Relaxed structures from a DFT study of Te on S's site in free-standing monolayer 2H-WS2

They can include metastable forms and reference structures, such as a clean host or a free molecule. Learned potentials proposed many of the starting structures, and made any amorphous part.

A slab (S71TeW36, charge -2), relaxed in r2SCAN+rVV10:
108
Lattice="19.0199 0 0 -9.5099 16.4717 0 0 0 19" pbc="T T F"
S 6.336 1.827 7.707
S 9.51 1.827 7.693
S 12.684 1.827 7.708
S 4.75 4.572 7.709
S 7.923 4.573 7.692
S 11.097 4.573 7.692
S 14.269 4.572 7.71
S -3.166 7.317 7.708
S 0 7.306 7.72
S 3.166 7.318 7.708
S 6.338 7.319 7.692
S 9.51 7.32 7.69
S 12.682 7.318 7.692
S -4.753 10.066 7.694
S -1.584 10.062 7.701
S 1.584 10.062 7.701
S 4.753 10.066 7.695
S 7.925 10.068 7.693
S 11.095 10.067 7.693
S -6.34 12.815 7.708
S -3.172 12.812 7.699
S 0 12.81 7.699
S 3.172 12.812 7.7
S 6.34 12.815 7.708
S 9.51 12.816 7.71
S -4.767 15.562 7.721
S -1.587 15.556 7.7
S 1.588 15.556 7.701
S 4.767 15.562 7.721
S 3.157 1.829 7.752
S 15.863 1.828 7.753
S -1.578 4.563 7.753
S 1.578 4.563 7.754
S -7.931 15.567 7.753
S 7.931 15.567 7.754
S 0 1.83 7.863
W 9.51 5.487 9.247
W 7.922 8.236 9.247
W 11.098 8.236 9.247
W 9.51 -0.001 9.255
W 4.766 2.75 9.276
W 7.932 2.746 9.253
W 11.088 2.746 9.254
W 14.254 2.75 9.277
W 1.627 2.767 9.35
W 17.393 2.767 9.35
W 0 5.5 9.305
W 3.181 5.496 9.277
W 6.344 5.492 9.255
W 12.676 5.492 9.255
W 15.84 5.496 9.277
W -1.582 8.24 9.267
W 1.581 8.241 9.267
W 4.761 8.24 9.254
W 14.259 8.239 9.254
W -3.17 10.98 9.255
W 0 10.978 9.257
W 3.17 10.98 9.255
W 6.339 10.973 9.254
W 9.51 10.976 9.255
W 12.682 10.973 9.254
W -4.748 13.724 9.266
W -1.587 13.726 9.256
W 1.587 13.726 9.257
W 4.748 13.724 9.267
W 7.925 13.713 9.277
W 11.095 13.713 9.277
W 9.51 16.423 9.35
W -6.331 16.466 9.304
W -3.166 16.465 9.266
W 3.166 16.465 9.266
W 6.331 16.466 9.305
S 6.36 1.829 10.82
S 9.51 1.829 10.812
S 12.66 1.829 10.821
S 4.775 4.585 10.828
S 7.931 4.577 10.808
S 11.089 4.577 10.809
S 14.245 4.586 10.828
S -3.18 7.337 10.821
S 0 7.345 10.838
S 3.18 7.337 10.821
S 6.346 7.323 10.81
S 9.51 7.32 10.802
S 12.674 7.323 10.81
S -4.755 10.065 10.812
S -1.586 10.073 10.817
S 1.586 10.073 10.817
S 4.755 10.065 10.812
S 7.925 10.058 10.809
S 11.095 10.058 10.809
S -6.33 12.793 10.821
S -3.164 12.805 10.817
S 0 12.81 10.812
S 3.164 12.805 10.818
S 6.33 12.793 10.822
S 9.51 12.788 10.829
S -4.733 15.543 10.836
S 4.733 15.543 10.838
S -1.577 15.552 10.816
S 1.577 15.553 10.816
S 3.229 1.826 10.866
S 15.791 1.826 10.866
S -1.612 4.626 10.866
S 1.612 4.626 10.865
S -7.893 15.506 10.865
S 7.893 15.506 10.866
Te 0 1.829 11.31

A slab (S71TeW36), relaxed in rev-vdW-DF2:
108
Lattice="19.0394 0 0 -9.5197 16.4886 0 0 0 19" pbc="T T F"
S 3.159 1.833 7.73
S 6.342 1.83 7.684
S 9.52 1.83 7.673
S 12.697 1.83 7.684
S 15.88 1.832 7.731
S -1.58 4.569 7.73
S 1.579 4.568 7.73
S 4.755 4.577 7.688
S 7.931 4.579 7.671
S 11.108 4.579 7.672
S 14.284 4.578 7.689
S -3.17 7.326 7.684
S 0 7.316 7.698
S 3.17 7.326 7.684
S 6.344 7.328 7.672
S 9.52 7.328 7.667
S 12.695 7.328 7.672
S -4.758 10.077 7.673
S -1.585 10.074 7.678
S 1.585 10.074 7.678
S 4.758 10.078 7.673
S 7.933 10.079 7.672
S 11.106 10.079 7.672
S -6.347 12.829 7.684
S -3.175 12.827 7.678
S 0 12.825 7.675
S 3.175 12.827 7.678
S 6.347 12.829 7.684
S 9.52 12.83 7.689
S -7.941 15.585 7.731
S -4.771 15.579 7.698
S -1.59 15.573 7.678
S 1.59 15.573 7.678
S 4.771 15.579 7.699
S 7.941 15.585 7.731
S 0 1.833 7.829
W 9.52 5.497 9.244
W 7.934 8.244 9.244
W 11.105 8.244 9.244
W 6.351 -0.001 9.261
W 9.52 -0.001 9.251
W 12.689 -0.001 9.262
W 7.937 2.748 9.25
W 11.103 2.748 9.25
W 1.619 2.768 9.343
W 4.773 2.751 9.272
W 14.266 2.751 9.272
W 17.42 2.767 9.343
W 0 5.506 9.299
W 3.182 5.507 9.272
W 6.35 5.498 9.251
W 12.689 5.499 9.252
W 15.857 5.507 9.272
W -4.762 8.248 9.25
W -1.588 8.249 9.262
W 1.588 8.249 9.261
W 4.762 8.248 9.25
W -6.345 10.989 9.25
W -3.173 10.993 9.251
W 0 10.994 9.252
W 3.173 10.993 9.251
W 6.345 10.989 9.25
W 9.519 10.988 9.252
W -4.757 13.738 9.262
W -1.586 13.74 9.252
W 1.586 13.74 9.252
W 4.757 13.738 9.262
W 7.929 13.728 9.272
W 11.111 13.728 9.272
W -6.339 16.484 9.3
W 6.339 16.484 9.3
W 9.52 16.452 9.344
S 6.366 1.832 10.836
S 9.52 1.832 10.826
S 12.674 1.832 10.836
S 4.777 4.59 10.84
S 7.939 4.583 10.823
S 11.1 4.583 10.823
S 14.262 4.59 10.84
S -3.183 7.346 10.837
S 3.183 7.346 10.836
S 6.351 7.332 10.823
S 9.519 7.328 10.819
S 12.688 7.332 10.823
S 0 7.354 10.849
S -4.76 10.077 10.826
S -1.587 10.084 10.83
S 1.587 10.084 10.83
S 4.76 10.077 10.826
S 7.932 10.07 10.824
S 11.107 10.07 10.823
S -6.337 12.808 10.837
S -3.167 12.82 10.83
S 0 12.825 10.828
S 3.167 12.82 10.83
S 6.337 12.808 10.837
S 9.52 12.805 10.841
S -4.738 15.56 10.849
S -1.58 15.57 10.83
S 1.58 15.57 10.83
S 4.738 15.56 10.85
S 3.23 1.83 10.877
S 15.81 1.829 10.877
S -1.613 4.632 10.877
S 1.612 4.631 10.877
S -7.902 15.525 10.877
S 7.903 15.525 10.878
Te 0 1.833 11.333

A slab (S161TeW81), relaxed in r2SCAN+rVV10:
243
Lattice="28.5298 0 0 -14.2649 24.7075 0 0 0 19" pbc="T T F"
S 6.333 1.829 7.709
S 9.506 1.829 7.683
S 12.679 1.829 7.672
S 15.851 1.829 7.672
S 19.024 1.829 7.683
S 22.196 1.829 7.709
S 4.748 4.572 7.718
S 7.92 4.574 7.689
S 11.092 4.574 7.673
S 14.265 4.575 7.668
S 17.437 4.574 7.673
S 20.61 4.574 7.689
S 23.782 4.572 7.718
S -3.165 7.316 7.709
S 0 7.305 7.726
S 3.165 7.316 7.71
S 6.336 7.317 7.689
S 9.507 7.319 7.674
S 12.679 7.32 7.666
S 15.851 7.32 7.666
S 19.023 7.319 7.674
S 22.194 7.318 7.689
S -4.752 10.063 7.684
S -1.583 10.059 7.694
S 1.583 10.059 7.694
S 4.752 10.063 7.684
S 7.923 10.065 7.673
S 11.094 10.066 7.666
S 14.265 10.066 7.663
S 17.436 10.066 7.666
S 20.607 10.065 7.673
S -6.339 12.811 7.672
S -3.169 12.808 7.677
S 0 12.807 7.679
S 3.169 12.808 7.677
S 6.339 12.811 7.672
S 9.509 12.812 7.668
S 12.68 12.813 7.666
S 15.85 12.813 7.666
S 19.021 12.812 7.668
S -7.925 15.558 7.672
S -4.755 15.557 7.671
S -1.585 15.555 7.671
S 1.585 15.555 7.672
S 4.755 15.557 7.672
S 7.925 15.558 7.672
S 11.095 15.559 7.673
S 14.265 15.56 7.674
S 17.435 15.559 7.673
S -9.511 18.306 7.683
S -6.342 18.305 7.677
S -3.171 18.303 7.671
S 0 18.302 7.67
S 3.171 18.303 7.672
S 6.342 18.305 7.677
S 9.511 18.306 7.684
S 12.681 18.307 7.689
S 15.849 18.307 7.689
S -4.759 21.049 7.679
S -1.586 21.048 7.671
S 1.586 21.048 7.671
S 4.759 21.049 7.679
S -11.097 21.054 7.709
S -7.93 21.053 7.694
S 7.93 21.053 7.694
S 11.097 21.054 7.709
S 14.265 21.055 7.717
S -9.523 23.8 7.726
S -6.347 23.794 7.694
S -3.173 23.793 7.677
S 0 23.792 7.671
S 3.173 23.793 7.677
S 6.347 23.794 7.694
S 9.523 23.8 7.726
S 3.156 1.83 7.764
S 25.374 1.83 7.764
S -1.578 4.563 7.765
S 1.578 4.563 7.765
S -12.687 23.805 7.764
S 12.687 23.805 7.764
S 0 1.83 7.868
W 9.514 -0.001 9.247
W 12.681 0 9.235
W 15.849 0 9.235
W 19.016 -0.001 9.247
W 11.098 2.746 9.238
W 14.265 2.745 9.232
W 17.432 2.746 9.238
W 9.513 5.492 9.24
W 12.681 5.491 9.23
W 15.849 5.491 9.23
W 19.016 5.492 9.24
W 7.928 8.238 9.24
W 11.096 8.237 9.23
W 14.265 8.236 9.226
W 17.433 8.237 9.23
W 20.602 8.238 9.24
W -6.342 10.984 9.238
W -3.171 10.985 9.247
W 3.171 10.985 9.247
W 6.342 10.984 9.238
W 9.511 10.982 9.231
W 12.68 10.981 9.226
W 15.849 10.981 9.226
W 19.019 10.982 9.23
W -7.925 13.726 9.232
W -4.755 13.728 9.235
W -1.585 13.728 9.238
W 1.585 13.728 9.238
W 4.755 13.728 9.235
W 7.925 13.726 9.232
W 11.095 13.725 9.231
W 14.265 13.725 9.23
W 17.435 13.725 9.231
W -9.509 16.469 9.238
W -6.339 16.471 9.235
W -3.17 16.472 9.233
W 0 16.472 9.233
W 3.169 16.472 9.234
W 6.339 16.471 9.235
W 9.509 16.469 9.238
W 12.679 16.468 9.241
W 15.85 16.468 9.24
W -7.922 19.214 9.247
W -4.753 19.216 9.238
W -1.584 19.217 9.233
W 1.584 19.217 9.233
W 4.753 19.216 9.238
W 7.922 19.214 9.247
W -3.168 21.962 9.238
W 0 21.962 9.233
W 3.168 21.962 9.238
W 6.347 -0.002 9.272
W 22.183 -0.002 9.273
W 4.771 2.748 9.29
W 7.932 2.746 9.256
W 20.597 2.746 9.256
W 23.759 2.748 9.29
W 0 5.502 9.319
W 3.18 5.503 9.29
W 6.346 5.494 9.261
W 22.183 5.494 9.261
W 25.35 5.503 9.29
W -4.759 8.242 9.256
W -1.587 8.243 9.273
W 1.587 8.243 9.273
W 4.759 8.242 9.256
W 0 10.985 9.252
W -11.092 19.21 9.256
W 11.092 19.21 9.256
W 14.265 19.21 9.261
W 12.674 21.947 9.29
W 15.855 21.947 9.289
W -9.505 21.957 9.272
W -6.336 21.96 9.251
W 6.337 21.96 9.252
W 9.505 21.957 9.273
W -11.085 24.702 9.319
W 11.085 24.702 9.319
W 1.62 2.765 9.367
W 26.91 2.765 9.367
W 14.265 24.667 9.366
S 6.368 1.83 10.835
S 9.524 1.83 10.809
S 12.684 1.83 10.797
S 15.846 1.83 10.797
S 19.006 1.83 10.809
S 22.162 1.83 10.835
S 4.779 4.589 10.843
S 7.94 4.581 10.815
S 11.102 4.578 10.798
S 14.265 4.577 10.793
S 17.428 4.578 10.798
S 20.59 4.581 10.814
S 23.751 4.589 10.843
S -3.184 7.345 10.835
S 3.184 7.345 10.835
S 6.352 7.332 10.815
S 9.518 7.325 10.799
S 12.682 7.323 10.791
S 15.847 7.323 10.791
S 19.012 7.325 10.799
S 22.178 7.332 10.814
S -4.762 10.078 10.809
S -1.588 10.084 10.82
S 1.588 10.084 10.82
S 4.762 10.078 10.81
S 7.931 10.071 10.799
S 11.098 10.067 10.791
S 14.265 10.066 10.788
S 17.432 10.067 10.791
S 20.599 10.071 10.798
S -6.342 12.815 10.797
S -3.172 12.819 10.802
S 0 12.821 10.805
S 3.172 12.819 10.803
S 6.342 12.815 10.798
S 9.511 12.811 10.793
S 12.68 12.808 10.791
S 15.85 12.808 10.791
S 19.019 12.811 10.793
S 11.093 15.549 10.799
S 14.265 15.548 10.799
S 17.437 15.549 10.799
S -7.923 15.553 10.797
S -4.754 15.557 10.797
S -1.585 15.56 10.797
S 1.585 15.56 10.797
S 4.754 15.557 10.797
S 7.923 15.553 10.798
S -9.503 18.29 10.809
S -6.334 18.296 10.802
S -3.167 18.301 10.797
S 0 18.302 10.795
S 3.167 18.301 10.797
S 6.334 18.296 10.803
S 9.503 18.29 10.809
S 12.677 18.286 10.815
S 15.853 18.286 10.814
S -11.08 21.023 10.835
S -7.911 21.036 10.819
S -4.746 21.042 10.805
S -1.582 21.045 10.797
S 1.582 21.045 10.797
S 4.746 21.042 10.805
S 7.911 21.036 10.82
S 11.08 21.023 10.835
S 14.265 21.02 10.842
S -6.323 23.787 10.819
S -3.162 23.79 10.802
S 0 23.791 10.797
S 3.162 23.79 10.802
S 6.323 23.787 10.82
S 3.231 1.827 10.885
S 25.299 1.828 10.885
S -1.613 4.63 10.885
S 1.613 4.629 10.885
S 0 7.353 10.851
S -12.647 23.741 10.885
S 12.647 23.741 10.885
S -9.482 23.776 10.85
S 9.482 23.776 10.851
Te 0 1.83 11.337
